Relaxed structures: Ti7Mn2

Films of Ti7Mn2 were cut with (001) or (110) faces. Each has the bulk's composition, and bare surfaces. Indices refer to the conventional cell of the ordered crystal (C2/m). On the cubic axes of the simpler crystal in which Ti and Mn aren't told apart, (001) is of the type {310} and (110) is of the type {310}. The in-plane lattice was held at the bulk's, and all atoms relaxed.

Ti7Mn2 (C2/m), relaxed in r2SCAN+rVV10:
{"group": "C2/m", "cell": {"a": 10.034, "b": 3.031, "c": 9.56, "beta": 108.99}, "sites": [["Mn", "4i", 0.1639, 0.5, 0.2183], ["Ti", "2a", 0, 0, 0], ["Ti", "4i", 0.0231, 0, 0.3176], ["Ti", "4i", 0.1751, 0.5, 0.5739], ["Ti", "4i", 0.1904, 0.5, 0.8759]]}

The (001) surface of Ti7Mn2 (C2/m), 17.9 Å film, relaxed in r2SCAN:
18
Lattice="5.2621 0.0029 0 -0.8776 2.9067 0 0 0 29.562" pbc="T T F"
Ti -0.208 1.523 6.549
Ti 2.386 2.306 7.358
Mn 1.022 0.308 8.233
Ti 4.118 1.243 9.142
Ti 1.532 2.048 10.224
Ti 4.136 2.834 11.402
Mn 2.894 0.874 12.212
Ti 0.812 1.831 13.118
Ti 3.394 2.611 14.126
Ti 1.928 0.582 15.436
Ti 4.51 1.362 16.445
Mn 2.429 2.319 17.35
Ti 1.187 0.358 18.16
Ti 3.791 1.145 19.338
Ti 1.205 1.95 20.42
Mn 4.301 2.884 21.329
Ti 2.936 0.887 22.204
Ti 0.269 1.667 23.013

The (001) surface of Ti7Mn2 (C2/m), 17.9 Å film, relaxed in PBEsol:
18
Lattice="5.1996 -0.0001 0 -0.8689 2.8778 0 0 0 29.562" pbc="T T F"
Ti -0.207 1.508 6.641
Ti 2.354 2.281 7.408
Mn 0.971 0.293 8.303
Ti 4.001 1.208 9.212
Ti 1.471 2.014 10.264
Ti 4.067 2.798 11.437
Mn 2.827 0.853 12.229
Ti 0.775 1.804 13.153
Ti 3.345 2.58 14.14
Ti 1.913 0.578 15.422
Ti 4.483 1.353 16.409
Mn 2.431 2.304 17.333
Ti 1.191 0.36 18.125
Ti 3.787 1.143 19.298
Ti 1.257 1.949 20.35
Mn 4.287 2.864 21.259
Ti 2.903 0.877 22.155
Ti 0.265 1.65 22.921

The (001) surface of Ti7Mn2 (C2/m), 17.9 Å film, relaxed in r2SCAN+rVV10:
18
Lattice="5.2443 0.0012 0 -0.8756 2.9 0 0 0 29.562" pbc="T T F"
Ti -0.204 1.52 6.564
Ti 2.38 2.301 7.373
Mn 1.021 0.308 8.252
Ti 4.104 1.239 9.157
Ti 1.527 2.043 10.236
Ti 4.125 2.828 11.41
Mn 2.886 0.871 12.22
Ti 0.808 1.826 13.124
Ti 3.385 2.604 14.129
Ti 1.919 0.579 15.433
Ti 4.496 1.357 16.438
Mn 2.417 2.312 17.342
Ti 1.178 0.356 18.152
Ti 3.776 1.14 19.326
Ti 1.199 1.944 20.405
Mn 4.283 2.875 21.31
Ti 2.923 0.883 22.189
Ti 0.264 1.662 22.998

The (110) surface of Ti7Mn2 (C2/m), 11.5 Å film, relaxed in r2SCAN:
36
Lattice="5.2621 0.0202 0 -2.3248 9.0983 0 0 0 23.5315" pbc="T T F"
Ti 0.376 5.11 6.673
Ti 1.116 7.945 6.667
Mn 4.67 1.885 6.797
Ti 2.979 5.984 7.373
Ti 1.552 2.658 7.481
Ti -1.608 8.93 7.548
Mn -0.063 6.771 8.335
Ti 3.454 0.821 8.413
Ti 4.238 3.555 8.354
Ti 1.342 4.743 9.344
Mn 0.394 1.534 9.365
Ti 2.064 7.536 9.377
Ti -1.292 5.651 10.196
Ti -0.575 8.541 10.331
Ti 2.479 2.336 10.449
Ti -0.119 3.197 11.239
Ti 4.403 0.505 11.273
Mn 0.794 6.479 11.278
Mn 1.272 1.232 12.254
Ti 2.185 4.515 12.293
Ti 2.925 7.227 12.258
Ti -0.413 5.376 13.083
Ti 0.316 8.269 13.2
Ti 3.358 2.061 13.336
Ti 0.002 0.175 14.154
Ti 0.724 2.968 14.187
Mn 1.672 6.178 14.166
Ti -1.388 6.89 15.118
Mn 2.129 0.94 15.196
Ti 3.09 4.176 15.177
Ti 1.35 7.88 15.983
Ti 0.514 5.053 16.05
Ti 4.349 1.747 16.159
Mn 2.658 5.847 16.735
Ti 1.69 2.602 16.859
Ti -1.375 8.865 16.864

The (110) surface of Ti7Mn2 (C2/m), 11.5 Å film, relaxed in PBEsol:
36
Lattice="5.1996 -0.0012 0 -2.3339 9.0067 0 0 0 23.5315" pbc="T T F"
Ti 0.327 5.043 6.707
Ti 1.066 7.848 6.712
Mn 4.609 1.854 6.869
Ti 2.901 5.89 7.409
Ti 1.539 2.637 7.491
Ti -1.618 8.833 7.569
Ti 4.169 3.508 8.395
Mn -0.081 6.682 8.368
Ti 3.393 0.781 8.454
Mn 0.396 1.504 9.379
Ti 1.309 4.672 9.354
Ti 2.037 7.452 9.394
Ti -1.308 5.572 10.22
Ti -0.599 8.443 10.344
Ti 2.456 2.317 10.46
Ti -0.118 3.163 11.249
Ti 4.336 0.471 11.29
Mn 0.752 6.406 11.292
Mn 1.258 1.212 12.24
Ti 2.874 7.145 12.242
Ti 2.129 4.454 12.282
Ti -0.446 5.301 13.071
Ti 0.276 8.181 13.188
Ti 3.319 2.045 13.312
Ti -0.027 0.165 14.137
Ti 0.702 2.946 14.178
Mn 1.614 6.113 14.152
Ti 3.041 4.109 15.136
Ti -1.383 6.836 15.077
Mn 2.092 0.935 15.164
Ti 0.472 4.98 16.04
Ti 1.294 7.791 15.962
Ti 4.309 1.727 16.123
Mn 2.601 5.762 16.663
Ti 1.684 2.574 16.824
Ti -1.39 8.777 16.819

The (110) surface of Ti7Mn2 (C2/m), 11.5 Å film, relaxed in r2SCAN+rVV10:
36
Lattice="5.2443 0.0216 0 -2.3144 9.0706 0 0 0 23.5315" pbc="T T F"
Ti 0.376 5.089 6.675
Ti 1.115 7.924 6.669
Mn 4.643 1.881 6.803
Ti 2.972 5.964 7.376
Ti 1.554 2.651 7.484
Ti -1.598 8.9 7.552
Mn -0.061 6.75 8.342
Ti 3.44 0.816 8.423
Ti 4.224 3.547 8.364
Ti 1.34 4.727 9.348
Mn 0.394 1.529 9.368
Ti 2.062 7.514 9.381
Ti -1.288 5.632 10.2
Ti -0.57 8.515 10.334
Ti 2.472 2.332 10.451
Ti -0.12 3.189 11.242
Ti 4.386 0.503 11.275
Mn 0.794 6.46 11.279
Mn 1.267 1.229 12.253
Ti 2.181 4.5 12.29
Ti 2.919 7.208 12.257
Ti -0.411 5.357 13.081
Ti 0.317 8.245 13.198
Ti 3.349 2.057 13.331
Ti -0.001 0.175 14.151
Ti 0.721 2.962 14.184
Mn 1.667 6.16 14.164
Ti -1.378 6.873 15.108
Mn 2.122 0.939 15.19
Ti 3.081 4.164 15.168
Ti 0.507 5.038 16.048
Ti 1.345 7.86 15.98
Ti 4.334 1.747 16.155
Mn 2.663 5.83 16.728
Ti 1.685 2.6 16.857
Ti -1.369 8.836 16.862
